Relaxed point defects in Ti3VC4 (R-3m)

Each is one defect in a periodic cell, named by the atoms that it adds and removes. Nearby atoms may have rearranged, and its site needn't be the most stable one. Unless it was free, the lattice is the bulk crystal's, which may come from another functional.

Cu in place of one Ti atom (C48CuTi35V12), relaxed in r2SCAN:
96
Lattice="9.0754 5.2397 0 0 -10.4794 0 3.0251 -3.4931 -9.8859" pbc="T T T"
Ti 9.086 -8.733 -9.882
Ti 3.032 -3.491 -9.882
Ti 6.051 -3.485 -9.881
C 3.028 -12.225 -8.627
C 4.54 -9.61 -8.624
C 7.569 -9.605 -8.623
C 3.025 -6.987 -8.624
C 6.05 -6.983 -8.638
C 9.079 -6.983 -8.624
C 4.538 -4.362 -8.619
C 7.565 -4.36 -8.623
C 10.59 -4.368 -8.632
C 6.056 -1.742 -8.633
C 9.081 -1.744 -8.631
C 10.591 0.875 -8.629
Ti 3.028 -10.489 -7.372
Ti 6.061 -10.468 -7.387
Ti 4.539 -7.867 -7.386
Ti 7.559 -7.854 -7.385
Ti 10.584 -7.853 -7.365
Ti 3.032 -5.248 -7.367
Ti 6.045 -5.232 -7.373
Ti 9.066 -5.236 -7.384
Ti 4.545 -2.614 -7.364
Ti 7.575 -2.614 -7.384
Ti 10.589 -2.625 -7.385
Ti 9.086 0.004 -7.374
C 3.027 -8.738 -6.115
C 6.052 -8.731 -6.116
C 4.539 -6.127 -6.118
C 7.561 -6.108 -6.117
C 10.577 -6.105 -6.116
C 3.027 -3.492 -6.109
C 6.065 -3.481 -6.115
C 9.078 -3.492 -6.114
C 4.555 -0.865 -6.115
C 7.569 -0.87 -6.115
C 10.592 -0.886 -6.116
C 9.066 1.756 -6.116
V 3.028 -7.047 -4.956
V 9.024 -6.954 -4.954
V 6.106 -1.712 -4.96
V 4.559 -9.642 -4.946
V 6.012 -6.98 -4.945
V 1.541 -4.357 -4.928
V 10.573 -4.401 -4.946
V 4.512 -4.348 -4.922
V 7.542 -4.33 -4.943
V 3.019 -1.778 -4.918
V 9.118 -1.743 -4.942
V 7.59 0.908 -4.945
C 3.028 -10.502 -3.767
C 1.52 -7.857 -3.775
C 4.536 -7.857 -3.776
C 7.569 -7.854 -3.775
C 3.027 -5.221 -3.807
C 6.033 -5.227 -3.768
C 9.076 -5.243 -3.774
C 1.533 -2.626 -3.807
C 4.52 -2.632 -3.804
C 7.564 -2.615 -3.774
C 6.054 -0.003 -3.776
C 9.097 0.012 -3.767
Ti 3.028 -8.734 -2.517
Ti 1.526 -6.087 -2.505
Ti 4.531 -6.085 -2.504
Ti 7.564 -6.11 -2.516
Ti 6.027 -3.496 -2.504
Ti 9.079 -3.493 -2.512
Ti 1.532 -0.892 -2.501
Ti 4.521 -0.893 -2.504
Ti 7.568 -0.872 -2.519
Ti 6.053 1.748 -2.513
Ti 9.107 1.743 -2.505
Cu 3.027 -3.49 -2.326
C 1.514 -9.601 -1.259
C 3.029 -6.971 -1.265
C 6.056 -6.988 -1.261
C 7.569 -4.365 -1.259
C 6.04 -1.752 -1.265
C 9.076 -1.748 -1.26
C 4.542 0.878 -1.261
C 7.563 0.874 -1.261
C 9.09 3.488 -1.263
C 1.483 -4.384 -1.227
C 4.574 -4.384 -1.226
C 3.027 -1.704 -1.225
Ti 1.513 -7.857 -0.004
Ti 4.545 -7.854 -0.008
Ti 3.029 -5.232 -0.013
Ti 1.518 -2.619 -0.007
Ti 4.535 -2.619 -0.01
Ti 7.565 -2.623 -0.004
Ti 6.049 0.002 -0.009
Ti 9.073 -0.004 0.001
Ti 7.568 2.619 -0.005

Cu in place of one V atom (C48CuTi36V11), relaxed in r2SCAN:
96
Lattice="9.0754 5.2397 0 0 -10.4794 0 3.0251 -3.4931 -9.8859" pbc="T T T"
Ti 3.033 -8.732 -9.883
Ti 6.056 -8.737 -9.874
Ti 4.54 -6.112 -9.87
Ti 7.561 -6.111 -9.87
Ti 6.049 -3.503 -9.882
C 3.024 -12.227 -8.632
C 4.54 -9.607 -8.627
C 7.562 -9.606 -8.631
C 3.026 -6.985 -8.626
C 6.051 -6.987 -8.604
C 9.074 -6.985 -8.626
C 4.536 -4.368 -8.627
C 7.563 -4.366 -8.627
C 10.589 -4.364 -8.629
C 6.05 -1.749 -8.628
C 9.075 -1.745 -8.636
C 10.585 0.874 -8.633
Ti 3.036 -10.479 -7.369
Ti 6.052 -10.505 -7.389
Ti 4.542 -7.857 -7.351
Ti 7.559 -7.856 -7.352
Ti 10.581 -7.851 -7.375
Ti 3.002 -5.228 -7.388
Ti 9.097 -5.226 -7.387
Ti 4.533 -2.629 -7.374
Ti 7.567 -2.627 -7.377
Ti 10.594 -2.61 -7.377
Ti 9.065 0.001 -7.379
Ti 6.049 -5.246 -7.345
C 6.05 -8.79 -6.108
C 3.028 -8.73 -6.113
C 4.488 -6.085 -6.108
C 7.611 -6.085 -6.107
C 10.595 -6.107 -6.119
C 3.015 -3.49 -6.118
C 6.05 -3.497 -6.113
C 9.085 -3.488 -6.119
C 4.539 -0.883 -6.119
C 7.563 -0.883 -6.121
C 10.579 -0.867 -6.12
C 9.072 1.747 -6.114
V 1.513 -9.606 -4.943
V 4.541 -9.611 -4.944
V 3.023 -6.991 -4.943
Cu 6.05 -6.986 -4.943
V 9.078 -6.982 -4.943
V 1.513 -4.366 -4.943
V 4.533 -4.367 -4.942
V 7.56 -4.362 -4.942
V 3.026 -1.748 -4.941
V 6.05 -1.747 -4.943
V 9.074 -1.745 -4.945
V 7.567 0.873 -4.944
C 3.016 -10.484 -3.767
C 1.505 -7.866 -3.767
C 4.49 -7.887 -3.778
C 7.612 -7.888 -3.778
C 3.028 -5.241 -3.772
C 6.05 -5.182 -3.778
C 9.073 -5.243 -3.772
C 1.522 -2.626 -3.766
C 4.538 -2.61 -3.765
C 7.561 -2.61 -3.767
C 6.05 0.004 -3.773
C 9.085 -0.003 -3.768
Ti 3.004 -8.746 -2.498
Ti 1.519 -6.122 -2.511
Ti 4.542 -6.116 -2.534
Ti 7.558 -6.116 -2.535
Ti 3.035 -3.494 -2.507
Ti 6.049 -3.467 -2.497
Ti 9.065 -3.494 -2.517
Ti 1.507 -0.883 -2.509
Ti 4.534 -0.866 -2.509
Ti 7.568 -0.865 -2.512
Ti 9.099 1.735 -2.498
Ti 6.051 1.753 -2.541
C 1.511 -9.609 -1.257
C 3.026 -6.988 -1.26
C 6.049 -6.986 -1.282
C 1.515 -4.367 -1.253
C 4.538 -4.366 -1.255
C 7.56 -4.366 -1.259
C 6.051 -1.744 -1.258
C 9.076 -1.746 -1.254
C 4.537 0.873 -1.259
C 7.565 0.875 -1.259
C 9.074 3.492 -1.26
C 3.025 -1.748 -1.25
Ti 1.507 -7.861 0
Ti 4.539 -7.862 -0.016
Ti 6.044 -5.235 -0.012
Ti 9.067 -5.24 -0.003
Ti 7.568 -2.618 0
Ti 6.052 0.01 -0.004
Ti 7.56 2.619 -0.015

Cu in place of one C atom (C47CuTi36V12), relaxed in r2SCAN:
96
Lattice="9.0754 5.2397 0 0 -10.4794 0 3.0251 -3.4931 -9.8859" pbc="T T T"
Ti 3.023 -3.492 -9.88
Ti 9.078 -3.492 -9.879
C 3.025 -12.228 -8.627
C 4.538 -9.598 -8.632
C 7.558 -9.608 -8.633
C 3.027 -6.989 -8.632
C 6.056 -6.989 -8.639
C 9.071 -6.985 -8.632
C 4.536 -4.365 -8.627
C 7.567 -4.371 -8.633
C 10.589 -4.36 -8.634
C 6.052 -1.745 -8.632
C 9.069 -1.749 -8.634
C 10.591 0.875 -8.627
Ti 10.492 -7.803 -7.493
Ti 3.026 -5.351 -7.493
Ti 4.634 -2.564 -7.49
Ti 3.026 -10.476 -7.382
Ti 6.055 -10.464 -7.375
Ti 4.548 -7.87 -7.377
Ti 7.549 -7.863 -7.377
Ti 6.05 -5.24 -7.384
Ti 9.068 -5.226 -7.376
Ti 7.576 -2.623 -7.374
Ti 10.578 -2.63 -7.375
Ti 9.074 -0.001 -7.383
C 3.025 -8.714 -6.118
C 6.051 -8.732 -6.119
C 4.551 -6.104 -6.114
C 7.578 -6.122 -6.118
C 10.601 -6.107 -6.113
C 6.049 -3.509 -6.114
C 9.075 -3.493 -6.119
C 4.525 -0.866 -6.113
C 7.548 -0.882 -6.117
C 10.576 -0.865 -6.113
C 9.077 1.731 -6.114
Cu 3.023 -3.492 -5.903
V 9.118 -7.011 -4.95
V 4.564 -9.554 -4.936
V 6.087 -7.034 -4.94
V 3.026 -6.946 -4.946
V 7.616 -4.371 -4.941
V 10.561 -4.313 -4.94
V 6.011 -1.766 -4.944
V 9.041 -1.792 -4.94
V 7.511 0.864 -4.936
V 4.775 -4.504 -4.845
V 3.026 -1.468 -4.846
V 10.352 0.731 -4.845
C 1.508 -7.866 -3.769
C 4.541 -7.864 -3.769
C 7.559 -7.859 -3.771
C 3.025 -5.239 -3.8
C 9.074 -5.235 -3.77
C 1.515 -2.62 -3.804
C 4.534 -2.621 -3.804
C 7.567 -2.621 -3.768
C 6.051 0.005 -3.766
C 3.024 -10.43 -3.746
C 6.093 -5.264 -3.748
C 9.034 -0.026 -3.745
Ti 3.027 -3.494 -2.579
Ti 3.024 -8.716 -2.504
Ti 1.512 -6.129 -2.489
Ti 4.534 -6.133 -2.491
Ti 7.579 -6.121 -2.507
Ti 6.068 -3.485 -2.484
Ti 9.074 -3.495 -2.5
Ti 1.494 -0.862 -2.486
Ti 4.559 -0.863 -2.488
Ti 7.547 -0.88 -2.509
Ti 6.049 1.743 -2.503
Ti 9.059 1.755 -2.485
C 1.513 -9.604 -1.262
C 3.026 -6.977 -1.259
C 6.052 -6.987 -1.252
C 1.511 -4.366 -1.259
C 4.54 -4.366 -1.26
C 7.562 -4.366 -1.263
C 6.042 -1.752 -1.259
C 3.024 -1.745 -1.257
C 9.074 -1.749 -1.252
C 4.537 0.875 -1.256
C 7.563 0.874 -1.254
C 9.084 3.487 -1.266
Ti 4.546 -7.856 -0.005
Ti 1.514 -7.846 -0.022
Ti 3.025 -5.235 -0.005
Ti 6.032 -5.245 -0.029
Ti 1.53 -2.631 -0.034
Ti 4.525 -2.617 -0.017
Ti 7.565 -2.602 -0.021
Ti 3.039 -0.009 -0.027
Ti 9.077 -0.01 -0.011
Ti 7.545 2.612 -0.023
